Relaxed point defects in WS4B2 (P-6)

Each is one defect in a periodic cell, named by the atoms that it adds and removes. Nearby atoms may have rearranged, and its site needn't be the most stable one. Unless it was free, the lattice is the bulk crystal's, which may come from another functional.

W in place of one B atom (B41S84W22, charge -1), loosely relaxed in r2SCAN+rVV10:
147
Lattice="0 0 13.6322 12.291 7.0962 0 0 14.1924 0" pbc="T T T"
W 4.671 4.087 -0.001
W 7.018 6.109 0.01
W 4.089 7.124 0.009
W 1.172 8.144 0.004
W 9.366 8.141 0.005
W 6.438 9.151 0.017
W 3.505 10.172 0.019
W 0.577 11.18 0.007
W 8.776 11.183 0
W 5.846 12.197 0.006
W 2.925 13.209 0.002
W 10.536 16.245 0.001
W 7.61 17.266 0
W 9.943 19.289 0.004
S 0.583 1.719 1.581
S 2.913 3.747 1.575
S 8.19 4.761 1.599
S 5.259 5.774 1.597
S 2.336 6.787 1.592
S 10.535 6.79 1.593
S 7.615 7.799 1.597
S 4.677 8.811 1.604
S 1.746 9.835 1.599
S 9.952 9.839 1.583
S 7.019 10.846 1.588
S 4.093 11.863 1.599
S 12.289 11.857 1.583
S 1.164 12.876 1.59
S 9.362 12.876 1.582
S 6.437 13.892 1.587
S 3.513 14.905 1.577
S 11.707 14.895 1.586
S 8.776 15.911 1.589
S 5.849 16.936 1.584
S 11.109 17.937 1.591
S 0.574 2.997 5.042
S 3.602 3.836 5.029
S 0.97 6.098 5.045
S 9.345 6.031 5.113
S 9.935 9.074 5.085
S 7.568 11.093 5.11
S 2.32 12.075 5.107
S 10.444 12.102 5.062
S 5.253 13.115 5.087
S 8.177 14.138 5.092
S 2.904 15.075 5.07
S 11.031 15.213 5.097
S 5.895 16.124 5.089
S 8.738 17.217 5.12
S 11.694 18.192 5.127
S 12.277 21.225 5.083
S 6.41 5.058 5.171
S 7.004 8.069 5.16
S 1.756 9.05 5.177
S 4.66 10.082 5.153
S 4.068 7.039 5.273
B 2.361 2.578 5.865
B 5.296 3.598 5.921
B 0.472 7.744 5.926
B 8.785 7.733 5.937
B 11.711 8.746 5.897
B 9.318 10.761 5.92
B 4.082 11.784 5.94
B 12.188 11.798 5.87
B 7.002 12.791 5.93
B 1.737 13.757 5.923
B 9.909 13.803 5.921
B 4.675 14.801 5.913
B 7.607 15.813 5.94
B 11.106 19.888 5.938
B 6.413 9.761 5.967
B 1.159 10.734 5.968
B 10.475 16.872 5.951
B 8.155 18.895 5.969
B 5.812 6.753 6.06
B 3.528 8.715 6.057
W 2.696 5.43 6.646
B 2.35 2.58 7.599
B 5.272 3.607 7.635
B 0.48 7.721 7.64
B 11.727 8.756 7.625
B 9.334 10.771 7.644
B 12.189 11.784 7.601
B 1.737 13.77 7.649
B 9.913 13.8 7.65
B 4.671 14.822 7.64
B 8.84 7.756 7.656
B 6.443 9.796 7.689
B 1.159 10.748 7.695
B 4.092 11.842 7.66
B 7.007 12.809 7.656
B 7.602 15.822 7.667
B 10.487 16.864 7.676
B 8.171 18.895 7.695
B 11.113 19.894 7.666
B 5.949 6.783 7.797
B 3.537 8.845 7.796
B 3.49 6.468 7.953
S 0.587 3 8.441
S 3.528 3.893 8.376
S 1.035 6.032 8.365
S 6.424 5.019 8.543
S 9.37 6.05 8.51
S 7.158 8.132 8.522
S 1.717 9.056 8.54
S 9.992 9.094 8.471
S 4.697 10.236 8.534
S 7.604 11.129 8.496
S 2.327 12.112 8.508
S 10.476 12.101 8.477
S 5.257 13.17 8.489
S 8.182 14.142 8.498
S 2.898 15.112 8.464
S 11.051 15.177 8.498
S 5.861 16.145 8.491
S 8.75 17.201 8.517
S 11.689 18.206 8.507
S 12.286 21.249 8.482
S 4.443 7.443 8.999
S 0.579 1.716 12.035
S 2.921 3.749 12.034
S 8.191 4.766 12.045
S 2.339 6.796 12.041
S 10.53 6.788 12.044
S 9.944 9.833 12.044
S 12.289 11.859 12.034
S 1.164 12.869 12.046
S 9.361 12.873 12.043
S 6.436 13.885 12.044
S 3.513 14.896 12.042
S 11.71 14.901 12.046
S 8.778 15.913 12.043
S 5.852 16.938 12.045
S 11.112 17.939 12.05
S 5.264 5.779 12.054
S 7.607 7.801 12.059
S 4.68 8.828 12.076
S 1.755 9.84 12.056
S 7.014 10.84 12.056
S 4.092 11.856 12.051
W 2.335 2.06 13.622
W 1.754 5.101 13.625
W 12.287 7.128 13.63
W 11.705 10.172 13.625
W 11.122 13.208 13.628
W 8.191 14.224 13.629
W 5.266 15.243 13.628

W in place of one B atom (B41S84W22, charge -3), loosely relaxed in r2SCAN+rVV10:
147
Lattice="0 0 13.6322 12.291 7.0962 0 0 14.1924 0" pbc="T T T"
W 4.668 4.089 0
W 7.013 6.109 0.007
W 4.092 7.122 -0.001
W 9.368 8.139 0
W 6.434 9.149 0.011
W 3.506 10.168 0.008
W 8.776 11.188 0.004
W 5.841 12.195 0.009
W 2.926 13.201 -0.001
W 8.189 14.224 0.01
W 5.26 15.242 0.009
W 10.534 16.243 0.002
W 7.602 17.267 0.007
W 9.945 19.289 0.001
S 0.584 1.71 1.571
S 2.906 3.744 1.57
S 8.192 4.763 1.598
S 5.255 5.775 1.6
S 2.344 6.784 1.589
S 10.54 6.788 1.586
S 7.614 7.799 1.593
S 4.677 8.811 1.599
S 1.746 9.832 1.59
S 9.955 9.834 1.581
S 7.017 10.841 1.593
S 4.09 11.857 1.601
S 12.285 11.851 1.581
S 1.164 12.871 1.585
S 9.363 12.873 1.595
S 6.433 13.886 1.597
S 3.504 14.899 1.588
S 11.712 14.895 1.588
S 8.777 15.911 1.596
S 5.845 16.937 1.594
S 11.112 17.938 1.588
S 3.678 3.834 4.848
S 0.929 6.175 4.835
S 0.555 2.975 4.9
S 6.435 5.054 5.147
S 9.358 6.047 5.138
S 1.743 9.068 5.146
S 9.931 9.09 5.128
S 2.324 12.091 5.146
S 10.443 12.107 5.135
S 5.25 13.113 5.144
S 0.005 14.128 5.12
S 8.175 14.13 5.144
S 2.912 15.08 5.136
S 11.001 15.214 5.13
S 5.89 16.101 5.127
S 8.734 17.215 5.144
S 11.685 18.199 5.145
S 4.09 7.061 5.221
S 7.014 8.075 5.17
S 4.658 10.09 5.163
S 7.579 11.094 5.158
B 2.366 2.713 5.752
B 0.027 4.723 5.755
B 5.3 3.606 5.891
B 0.471 7.748 5.886
B 11.72 8.759 5.89
B 5.801 6.743 6.024
B 8.778 7.747 5.968
B 3.512 8.696 6.022
B 6.402 9.757 5.987
B 1.157 10.738 5.969
B 9.332 10.783 5.996
B 4.083 11.771 5.981
B 7.002 12.78 5.981
B 1.761 13.777 5.99
B 9.899 13.79 5.992
B 4.66 14.791 5.985
B 7.594 15.809 5.976
B 10.468 16.873 5.974
B 8.166 18.902 5.973
B 11.116 19.898 5.964
W 2.585 5.335 6.404
B 2.142 3.355 7.29
B 0.687 4.6 7.299
B 5.289 3.64 7.62
B 0.504 7.739 7.615
B 11.751 8.786 7.618
B 8.819 7.764 7.69
B 3.508 8.784 7.749
B 6.409 9.775 7.709
B 1.16 10.738 7.691
B 9.354 10.819 7.725
B 4.082 11.799 7.707
B 7.007 12.776 7.708
B 1.793 13.794 7.722
B 9.881 13.769 7.725
B 4.629 14.781 7.717
B 7.563 15.827 7.699
B 10.488 16.863 7.698
B 8.187 18.899 7.698
B 11.131 19.91 7.69
B 5.897 6.756 7.751
B 3.174 5.986 8.17
S 0.604 3.02 8.428
S 3.565 4.043 8.383
S 1.149 6.095 8.386
S 6.436 5.015 8.52
S 9.372 6.054 8.522
S 7.089 8.099 8.533
S 1.7 9.046 8.506
S 10.002 9.101 8.488
S 4.661 10.147 8.548
S 7.578 11.086 8.527
S 2.308 12.068 8.529
S 5.284 13.118 8.528
S 0.009 14.175 8.494
S 8.142 14.179 8.533
S 11.069 15.176 8.499
S 5.827 16.172 8.5
S 8.748 17.206 8.529
S 11.693 18.209 8.513
S 10.34 12.167 8.637
S 2.972 14.985 8.621
S 4.279 7.271 8.795
S 0.582 1.714 12.019
S 2.922 3.749 12.024
S 8.188 4.762 12.046
S 5.262 5.775 12.04
S 2.344 6.79 12.026
S 10.53 6.786 12.039
S 1.753 9.833 12.046
S 9.942 9.836 12.043
S 4.096 11.854 12.043
S 12.282 11.858 12.027
S 1.169 12.867 12.036
S 3.518 14.892 12.047
S 11.709 14.898 12.045
S 11.109 17.936 12.047
S 7.608 7.799 12.056
S 4.681 8.82 12.056
S 7.013 10.841 12.057
S 9.354 12.877 12.051
S 6.435 13.886 12.055
S 8.773 15.908 12.051
S 5.851 16.931 12.052
W -0.001 0.027 13.619
W 2.338 2.053 13.615
W 1.747 5.103 13.618
W 1.183 8.128 13.631
W 11.712 10.161 13.617
W 0.578 11.178 13.63
W 11.119 13.208 13.63

W in place of one B atom (B41S84W22, charge -2, atomic moments summing to 0.8 μB), loosely relaxed in r2SCAN+rVV10:
147
Lattice="0 0 13.6322 12.291 7.0962 0 0 14.1924 0" pbc="T T T"
W 7.015 6.11 0.006
W 9.36 8.146 -0.001
W 6.431 9.149 0.009
W 3.511 10.175 0.005
W 8.77 11.183 0.002
W 5.845 12.199 0.006
W 8.185 14.222 0.009
W 5.261 15.245 0.006
W 10.53 16.244 0.002
W 7.604 17.269 0.006
W 9.945 19.292 0
S 0.583 1.714 1.564
S 2.904 3.747 1.56
S 8.192 4.765 1.594
S 5.254 5.777 1.589
S 2.34 6.787 1.577
S 10.538 6.793 1.582
S 7.611 7.8 1.59
S 4.673 8.812 1.594
S 1.751 9.835 1.586
S 9.956 9.838 1.579
S 7.015 10.842 1.588
S 4.089 11.861 1.595
S 12.29 11.854 1.574
S 1.164 12.876 1.581
S 9.364 12.873 1.588
S 6.431 13.889 1.596
S 3.504 14.903 1.581
S 11.711 14.896 1.581
S 8.776 15.912 1.592
S 5.844 16.938 1.59
S 11.115 17.939 1.582
S 3.679 3.815 4.84
S 0.92 6.17 4.828
S 0.547 2.967 4.89
S 6.438 5.054 5.146
S 9.357 6.042 5.138
S 1.749 9.069 5.143
S 9.925 9.084 5.125
S 2.326 12.09 5.146
S 10.439 12.103 5.137
S 5.25 13.115 5.148
S 0.003 14.121 5.117
S 8.175 14.132 5.149
S 2.908 15.08 5.146
S 11.011 15.21 5.14
S 5.891 16.106 5.136
S 8.74 17.211 5.147
S 11.688 18.196 5.147
S 4.095 7.062 5.237
S 7.014 8.073 5.168
S 4.66 10.092 5.162
S 7.576 11.094 5.159
B 2.353 2.691 5.744
B 0.006 4.712 5.743
B 5.305 3.616 5.896
B 0.485 7.75 5.89
B 11.712 8.748 5.883
B 5.82 6.744 6.023
B 8.777 7.742 5.97
B 3.514 8.715 6.019
B 6.404 9.756 5.989
B 1.158 10.74 5.971
B 9.327 10.775 5.997
B 4.083 11.773 5.986
B 7.002 12.781 5.986
B 1.755 13.77 5.994
B 9.9 13.789 5.997
B 4.662 14.792 5.992
B 7.598 15.811 5.983
B 10.476 16.872 5.98
B 8.172 18.896 5.976
B 11.114 19.894 5.965
W 2.59 5.333 6.353
B 2.124 3.355 7.282
B 0.688 4.589 7.281
B 5.286 3.661 7.63
B 0.529 7.735 7.622
B 11.743 8.775 7.61
B 5.909 6.755 7.749
B 8.818 7.759 7.692
B 3.511 8.796 7.746
B 6.412 9.775 7.712
B 1.161 10.74 7.694
B 9.353 10.814 7.725
B 4.084 11.8 7.712
B 7.008 12.778 7.713
B 1.789 13.792 7.724
B 9.883 13.765 7.729
B 4.629 14.782 7.722
B 7.565 15.833 7.706
B 10.501 16.858 7.704
B 8.194 18.893 7.702
B 11.13 19.907 7.693
B 3.16 5.958 8.185
S 0.599 3.018 8.409
S 3.541 4.043 8.421
S 1.159 6.064 8.419
S 6.437 5.019 8.526
S 9.371 6.051 8.527
S 7.086 8.097 8.539
S 1.711 9.045 8.511
S 10.001 9.096 8.488
S 7.58 11.085 8.53
S 2.31 12.067 8.535
S 5.285 13.12 8.535
S 0.007 14.173 8.494
S 8.141 14.182 8.54
S 11.087 15.161 8.505
S 5.819 16.183 8.507
S 8.755 17.201 8.537
S 11.698 18.207 8.519
S 4.663 10.144 8.554
S 10.344 12.163 8.636
S 2.968 14.992 8.617
S 4.272 7.26 8.767
S 0.58 1.717 12.023
S 2.922 3.749 12.028
S 8.188 4.763 12.048
S 5.262 5.778 12.046
S 2.339 6.796 12.03
S 10.528 6.79 12.041
S 1.757 9.838 12.044
S 9.942 9.838 12.042
S 4.095 11.859 12.044
S 12.284 11.862 12.026
S 1.169 12.871 12.037
S 3.52 14.896 12.047
S 11.707 14.899 12.047
S 7.606 7.801 12.056
S 4.68 8.823 12.053
S 7.012 10.842 12.057
S 9.353 12.878 12.054
S 6.434 13.889 12.053
S 8.772 15.91 12.053
S 5.851 16.932 12.051
S 11.111 17.937 12.051
W 2.337 2.056 13.613
W 4.672 4.087 13.629
W 1.749 5.106 13.613
W 4.092 7.129 13.628
W 12.288 7.125 13.618
W 1.173 8.146 13.628
W 11.707 10.173 13.616
W 0.583 11.182 13.629
W 2.926 13.21 13.629
W 11.118 13.207 13.627

W in place of one S atom (B42S83W22, charge +2), loosely relaxed in r2SCAN+rVV10:
147
Lattice="0 0 13.6322 12.291 7.0962 0 0 14.1924 0" pbc="T T T"
W 2.337 2.047 0.036
W 12.281 7.116 0.039
W 1.179 8.122 0.028
W 0.576 11.167 0.05
W 8.76 11.165 0.041
W 8.21 14.222 0.023
W 10.528 16.214 0.028
W 4.636 4.085 0.085
W 1.604 5.073 0.058
W 7.012 6.094 0.09
W 4.076 7.093 0.082
W 9.393 8.133 0.06
W 6.429 9.131 0.08
W 3.513 10.154 0.064
W 5.843 12.185 0.06
W 2.924 13.19 0.051
W 5.262 15.23 0.061
W 7.594 17.259 0.066
W 9.941 19.279 0.067
S 0.578 1.749 1.601
S 2.817 3.742 1.648
S 2.27 6.744 1.647
S 1.742 9.817 1.629
S 7.008 10.829 1.644
S 1.159 12.867 1.636
S 6.46 13.877 1.634
S 11.733 14.786 1.589
S 3.506 14.884 1.631
S 8.784 15.895 1.629
S 11.111 17.895 1.63
S 8.194 4.743 1.666
S 5.245 5.76 1.681
S 10.55 6.776 1.651
S 7.635 7.799 1.658
S 4.661 8.79 1.664
S 9.995 9.907 1.714
S 4.091 11.848 1.653
S 9.377 12.84 1.678
S 5.831 16.922 1.653
W 11.572 11.804 1.845
S 0.606 3.037 5.08
S 3.543 4.043 5.084
S 6.458 5.056 5.082
S 1.181 6.061 5.075
S 9.376 6.068 5.08
S 4.114 7.085 5.074
S 7.03 8.098 5.09
S 1.775 9.109 5.083
S 9.962 9.094 5.082
S 4.697 10.13 5.081
S 7.627 11.14 5.08
S 10.579 12.139 5.06
S 2.362 12.153 5.081
S 5.281 13.165 5.078
S 0.019 14.181 5.073
S 8.208 14.182 5.061
S 2.942 15.195 5.088
S 11.135 15.21 5.069
S 5.87 16.202 5.088
S 8.793 17.231 5.075
S 11.729 18.245 5.085
B 2.37 2.692 5.912
B 5.294 3.703 5.921
B 0.031 4.714 5.918
B 2.952 5.731 5.906
B 5.863 6.74 5.92
B 8.782 7.747 5.918
B 0.598 7.764 5.904
B 3.529 8.772 5.917
B 11.722 8.765 5.907
B 6.447 9.785 5.918
B 1.189 10.803 5.918
B 9.376 10.784 5.895
B 4.112 11.815 5.92
B 7.037 12.831 5.909
B 1.77 13.84 5.918
B 9.963 13.857 5.88
B 4.699 14.852 5.92
B 7.627 15.874 5.91
B 10.546 16.899 5.909
B 8.207 18.912 5.92
B 11.133 19.93 5.916
B 2.357 2.694 7.641
B 5.289 3.703 7.647
B 0.017 4.718 7.642
B 2.94 5.734 7.639
B 5.864 6.743 7.647
B 0.599 7.756 7.633
B 8.788 7.755 7.644
B 3.528 8.772 7.644
B 11.725 8.773 7.638
B 6.451 9.789 7.644
B 1.189 10.801 7.644
B 9.387 10.802 7.627
B 4.113 11.815 7.646
B 7.039 12.831 7.636
B 1.769 13.841 7.645
B 9.966 13.836 7.616
B 4.698 14.853 7.646
B 7.628 15.87 7.638
B 10.548 16.89 7.636
B 8.208 18.912 7.646
B 11.134 19.928 7.643
S 0.602 3.032 8.473
S 3.531 4.045 8.473
S 6.456 5.056 8.486
S 1.185 6.07 8.471
S 9.38 6.07 8.482
S 4.109 7.083 8.481
S 7.035 8.101 8.478
S 1.769 9.106 8.472
S 9.967 9.112 8.461
S 4.698 10.128 8.483
S 7.634 11.142 8.464
S 2.36 12.153 8.483
S 10.553 12.155 8.46
S 5.287 13.165 8.481
S 0.015 14.184 8.479
S 8.218 14.179 8.463
S 2.94 15.197 8.475
S 11.131 15.192 8.451
S 5.873 16.202 8.477
S 8.797 17.223 8.477
S 11.725 18.237 8.473
S 0.624 1.667 12.023
S 12.266 11.834 11.952
S 9.292 12.836 12.012
S 11.741 14.949 12
S 2.882 3.765 12.12
S 8.178 4.761 12.116
S 5.254 5.761 12.134
S 2.329 6.742 12.111
S 10.521 6.778 12.098
S 7.614 7.78 12.137
S 4.673 8.778 12.121
S 1.768 9.834 12.095
S 9.901 9.814 12.056
S 6.993 10.811 12.114
S 4.098 11.84 12.098
S 1.165 12.854 12.092
S 6.432 13.883 12.1
S 3.523 14.881 12.098
S 8.758 15.916 12.08
S 5.823 16.94 12.122
S 11.101 17.935 12.099
W 11.098 13.221 13.494
W 11.708 10.141 13.557

W in place of one S atom (B42S83W22, charge -2, atomic moments summing to 1.6 μB), loosely relaxed in r2SCAN+rVV10:
147
Lattice="0 0 13.6322 12.291 7.0962 0 0 14.1924 0" pbc="T T T"
W -0.001 0.024 0.009
W 4.669 4.054 0.047
W 1.688 5.002 0.031
W 9.402 8.131 0.017
W 5.846 12.156 0.043
W 11.132 13.078 0.028
W 2.917 13.171 0.038
W 8.202 14.179 0.044
W 5.279 15.198 0.039
W 7.023 6.079 0.071
W 4.074 7.071 0.068
W 1.163 8.08 0.076
W 6.433 9.111 0.052
W 3.503 10.121 0.068
W 0.582 11.146 0.072
W 10.541 16.184 0.074
W 7.617 17.229 0.068
W 9.956 19.267 0.069
S 0.604 1.875 1.614
S 2.842 3.71 1.626
S 2.279 6.672 1.645
S 10.564 6.8 1.638
S 7.661 7.792 1.626
S 10.064 9.968 1.622
S 7.03 10.807 1.617
S 4.091 11.829 1.638
S 9.417 12.793 1.627
S 1.154 12.884 1.631
S 6.45 13.844 1.632
S 11.712 14.748 1.64
S 3.511 14.872 1.605
S 5.836 16.896 1.634
S 5.254 5.732 1.656
S 4.677 8.761 1.651
S 1.747 9.788 1.654
S 8.779 15.855 1.654
S 11.116 17.892 1.653
S 8.201 18.926 1.658
W 12.108 11.251 2.094
S 0.001 0.011 5.076
S 0.568 3.089 5.051
S 3.524 4.074 5.089
S 6.444 5.079 5.099
S 1.17 6.103 5.095
S 9.36 6.087 5.093
S 4.097 7.109 5.096
S 7.014 8.122 5.104
S 1.757 9.133 5.114
S 9.939 9.126 5.083
S 4.681 10.152 5.102
S 7.613 11.166 5.1
S 2.346 12.174 5.096
S 10.549 12.178 5.084
S 5.266 13.185 5.096
S 8.193 14.205 5.089
S 2.925 15.22 5.089
S 11.119 15.23 5.105
S 5.856 16.224 5.103
S 8.78 17.249 5.101
S 11.713 18.261 5.108
B 2.351 2.722 5.905
B 5.273 3.725 5.934
B 8.192 4.74 5.94
B 0 4.759 5.932
B 2.931 5.761 5.933
B 5.848 6.767 5.939
B 0.58 7.791 5.944
B 8.769 7.773 5.93
B 3.513 8.796 5.943
B 11.696 8.795 5.902
B 6.436 9.813 5.938
B 1.174 10.826 5.944
B 9.365 10.819 5.922
B 4.095 11.838 5.94
B 7.024 12.855 5.934
B 1.751 13.866 5.925
B 9.946 13.875 5.926
B 4.68 14.875 5.932
B 7.611 15.891 5.936
B 10.532 16.913 5.943
B 11.118 19.951 5.93
B 2.332 2.721 7.634
B 11.708 8.801 7.631
B 9.371 10.824 7.648
B 5.269 3.725 7.658
B 0 4.745 7.654
B 8.192 4.741 7.665
B 2.926 5.758 7.658
B 5.849 6.767 7.665
B 0.581 7.782 7.666
B 8.775 7.779 7.654
B 3.513 8.795 7.668
B 6.438 9.814 7.662
B 1.174 10.826 7.668
B 4.096 11.838 7.664
B 7.023 12.854 7.659
B 1.751 13.867 7.651
B 9.949 13.863 7.654
B 4.676 14.876 7.656
B 7.61 15.89 7.662
B 10.533 16.911 7.667
B 11.119 19.953 7.656
S -0.001 0.019 8.486
S 0.583 3.055 8.478
S 3.51 4.064 8.482
S 6.439 5.077 8.504
S 1.17 6.091 8.5
S 9.364 6.094 8.499
S 4.096 7.104 8.506
S 7.023 8.124 8.496
S 1.757 9.133 8.503
S 9.957 9.131 8.474
S 4.684 10.152 8.506
S 7.619 11.165 8.491
S 2.344 12.182 8.502
S 10.539 12.175 8.491
S 5.266 13.189 8.5
S 8.196 14.202 8.5
S 2.918 15.227 8.479
S 11.116 15.218 8.498
S 5.851 16.224 8.493
S 8.778 17.247 8.506
S 11.71 18.265 8.499
S 0.646 1.628 11.977
S 0.001 4.723 11.989
S 9.872 9.799 11.988
S 2.938 3.73 12.063
S 8.198 4.733 12.119
S 5.266 5.75 12.11
S 2.324 6.742 12.11
S 10.532 6.741 12.073
S 7.613 7.756 12.109
S 4.664 8.76 12.112
S 1.743 9.782 12.123
S 6.98 10.791 12.075
S 4.083 11.804 12.097
S 1.158 12.817 12.093
S 9.362 12.853 12.059
S 6.448 13.848 12.086
S 3.545 14.833 12.065
S 11.714 14.841 12.116
S 8.79 15.881 12.111
S 5.864 16.907 12.103
S 11.116 17.889 12.128
W 11.704 10.109 13.479
W 2.369 2.035 13.621
W 8.765 11.175 13.629

W in place of one S atom (B42S83W22, charge -4), loosely relaxed in r2SCAN+rVV10:
147
Lattice="0 0 13.6322 12.291 7.0962 0 0 14.1924 0" pbc="T T T"
W 4.623 4.06 0.09
W 1.69 5.103 0.076
W 6.963 6.097 0.052
W 4.048 7.118 0.056
W 12.255 7.11 0.099
W 1.131 8.123 0.053
W 9.325 8.136 0.054
W 6.382 9.143 0.055
W 3.458 10.149 0.073
W 11.64 10.178 0.08
W 0.531 11.169 0.073
W 8.717 11.167 0.056
W 5.779 12.22 0.088
W 11.058 13.202 0.056
W 8.144 14.221 0.068
W 5.137 15.226 0.103
W 10.492 16.245 0.053
W 7.566 17.256 0.066
W 9.896 19.29 0.056
W 2.388 1.915 0.217
W 2.872 13.318 0.153
S 8.142 4.76 1.65
S 7.563 7.789 1.629
S 1.699 9.817 1.647
S 6.957 10.84 1.642
S 11.66 14.888 1.637
S 8.74 15.906 1.648
S 11.057 17.935 1.647
S 0.509 1.718 1.705
S 2.856 3.749 1.689
S 5.214 5.768 1.652
S 2.299 6.789 1.658
S 10.481 6.782 1.656
S 4.638 8.801 1.654
S 9.88 9.827 1.654
S 4.025 11.86 1.682
S 12.229 11.863 1.656
S 1.102 12.853 1.704
S 9.302 12.861 1.652
S 6.375 13.905 1.676
S 5.803 16.918 1.675
S 3.329 14.959 2.271
W 3.017 15.218 4.646
S 0.578 3.045 5.039
S 2.386 12.089 5.035
S 5.347 13.13 5.049
S 12.27 21.242 5.031
S 3.577 4.08 5.059
S 6.478 5.05 5.089
S 1.202 6.049 5.078
S 9.373 6.049 5.088
S 4.143 7.096 5.079
S 7.057 8.091 5.1
S 1.795 9.066 5.09
S 9.98 9.093 5.085
S 4.731 10.119 5.079
S 7.672 11.117 5.089
S 10.556 12.16 5.083
S 8.241 14.186 5.079
S 11.161 15.192 5.103
S 5.969 16.222 5.071
S 8.858 17.234 5.094
S 11.767 18.225 5.085
B 1.808 13.816 5.744
B 2.35 2.736 5.787
B 4.772 14.824 5.801
B 5.316 3.7 5.897
B 0.005 4.701 5.894
B 2.989 5.741 5.896
B 5.888 6.736 5.919
B 0.63 7.728 5.917
B 8.809 7.745 5.918
B 3.562 8.766 5.913
B 11.743 8.751 5.872
B 6.477 9.782 5.918
B 1.236 10.766 5.892
B 9.403 10.779 5.915
B 4.141 11.815 5.878
B 7.073 12.803 5.893
B 9.973 13.84 5.916
B 7.686 15.901 5.907
B 10.6 16.903 5.921
B 8.223 18.911 5.923
B 11.13 19.929 5.891
B 2.378 2.683 7.514
B 1.817 13.854 7.481
B 4.717 14.851 7.523
B 5.308 3.697 7.617
B 0.027 4.699 7.616
B 2.973 5.724 7.62
B 5.887 6.735 7.645
B 0.627 7.739 7.64
B 8.815 7.749 7.642
B 3.557 8.766 7.639
B 11.751 8.758 7.595
B 6.474 9.786 7.642
B 1.226 10.791 7.612
B 9.405 10.787 7.639
B 4.137 11.818 7.6
B 7.061 12.823 7.618
B 9.979 13.837 7.642
B 7.66 15.88 7.629
B 10.589 16.895 7.643
B 8.23 18.909 7.647
B 11.158 19.927 7.613
S 0.632 3.011 8.421
S 3.548 4.024 8.425
S 2.387 12.173 8.406
S 5.299 13.172 8.426
S 0.067 14.174 8.404
S 2.965 15.194 8.365
S 5.888 16.194 8.428
S 6.475 5.046 8.48
S 1.211 6.047 8.464
S 9.409 6.066 8.477
S 4.136 7.075 8.478
S 7.059 8.094 8.474
S 1.801 9.101 8.468
S 10 9.096 8.461
S 4.719 10.132 8.467
S 7.651 11.136 8.47
S 10.575 12.143 8.474
S 8.228 14.179 8.471
S 11.161 15.19 8.471
S 8.828 17.225 8.483
S 11.767 18.242 8.46
S 8.141 4.75 12.095
S 5.197 5.738 12.108
S 2.298 6.767 12.094
S 10.521 6.79 12.11
S 7.563 7.792 12.104
S 4.627 8.814 12.099
S 1.706 9.832 12.113
S 9.906 9.827 12.099
S 6.94 10.862 12.119
S 12.241 11.847 12.112
S 9.297 12.867 12.1
S 6.356 13.918 12.144
S 3.458 14.892 12.093
S 11.66 14.886 12.098
S 8.729 15.903 12.106
S 5.782 16.887 12.146
S 11.075 17.941 12.1
S 0.612 1.72 12.19
S 2.844 3.655 12.186
S 3.996 11.902 12.166
S 1.17 12.878 12.158
